Relaxed structures from a DFT study of gaseous InMePh; name: methyl(phenyl)indium

They can include metastable forms and fragments. An ion may have rearranged or come apart. Learned potentials proposed many of the starting structures.

The neutral form of InMePh (7 C, 8 H and 1 In atoms, doublet), relaxed in ωB97X-D3(BJ):
16
pbc="F F F"
In -0.736 -2.203 0.745
C 1.055 -2.923 1.757
H 1.89 -2.946 1.037
H 0.923 -3.928 2.182
H 1.317 -2.223 2.567
C -1.638 0.407 -0.806
C -1.489 1.688 -1.345
C -0.277 2.367 -1.204
C 0.783 1.763 -0.525
C 0.627 0.482 0.012
C -0.585 -0.218 -0.119
H -2.596 -0.111 -0.926
H -2.321 2.159 -1.877
H -0.158 3.37 -1.625
H 1.735 2.292 -0.413
H 1.471 0.025 0.541

The cation of InMePh (7 C, 8 H and 1 In atoms, charge +1, singlet), relaxed in ωB97X-D3(BJ):
16
pbc="F F F"
In 0.386 -1.668 0.929
C 0.798 -3.454 1.915
H 1.663 -3.945 1.444
H -0.078 -4.117 1.851
H 1.022 -3.247 2.972
C -1.276 0.288 -0.664
C -1.546 1.485 -1.327
C -0.575 2.488 -1.382
C 0.671 2.304 -0.776
C 0.953 1.112 -0.11
C -0.022 0.098 -0.052
H -2.049 -0.485 -0.633
H -2.518 1.634 -1.802
H -0.791 3.424 -1.904
H 1.426 3.093 -0.82
H 1.935 0.988 0.358

The anion of InMePh (7 C, 8 H and 1 In atoms, charge -1, singlet), relaxed in ωB97X-D3(BJ):
16
pbc="F F F"
In -1.048 -2.441 0.745
C 1.038 -2.682 1.636
H 1.814 -2.595 0.85
H 1.169 -3.659 2.136
H 1.24 -1.889 2.383
C -1.632 0.363 -0.785
C -1.44 1.648 -1.311
C -0.21 2.292 -1.144
C 0.812 1.633 -0.452
C 0.595 0.349 0.066
C -0.629 -0.331 -0.081
H -2.608 -0.122 -0.932
H -2.251 2.15 -1.853
H -0.049 3.297 -1.55
H 1.783 2.126 -0.315
H 1.415 -0.139 0.608

The neutral form of InPh (6 C, 5 H and 1 In atoms, singlet), relaxed in ωB97X-D3(BJ):
12
pbc="F F F"
In 3.253 1.184 -0.763
C 0.641 0.66 0.968
C -0.634 0.199 1.276
C -1.367 -0.496 0.321
C -0.818 -0.727 -0.935
C 0.459 -0.261 -1.227
C 1.22 0.444 -0.288
H 1.192 1.202 1.736
H -1.059 0.381 2.259
H -2.363 -0.858 0.556
H -1.387 -1.27 -1.683
H 0.864 -0.458 -2.22

The cation of InPh (6 C, 5 H and 1 In atoms, charge +1, doublet), relaxed in ωB97X-D3(BJ):
12
pbc="F F F"
In 0.162 0.414 -3.459
C -0.793 0.984 -0.534
C -0.846 0.805 0.847
C -0.068 -0.174 1.455
C 0.773 -0.99 0.708
C 0.85 -0.839 -0.676
C 0.057 0.147 -1.231
H -1.399 1.746 -1.011
H -1.498 1.436 1.439
H -0.119 -0.303 2.53
H 1.375 -1.751 1.192
H 1.505 -1.474 -1.261

The anion of InPh (6 C, 5 H and 1 In atoms, charge -1, doublet), relaxed in ωB97X-D3(BJ):
12
pbc="F F F"
In -2.877 -0.636 -2.098
C -0.126 0.756 -1.081
C 0.984 1.011 -0.283
C 1.199 0.267 0.874
C 0.286 -0.73 1.208
C -0.818 -0.967 0.395
C -1.068 -0.238 -0.777
H -0.26 1.363 -1.979
H 1.688 1.794 -0.561
H 2.063 0.459 1.503
H 0.438 -1.322 2.108
H -1.51 -1.757 0.691
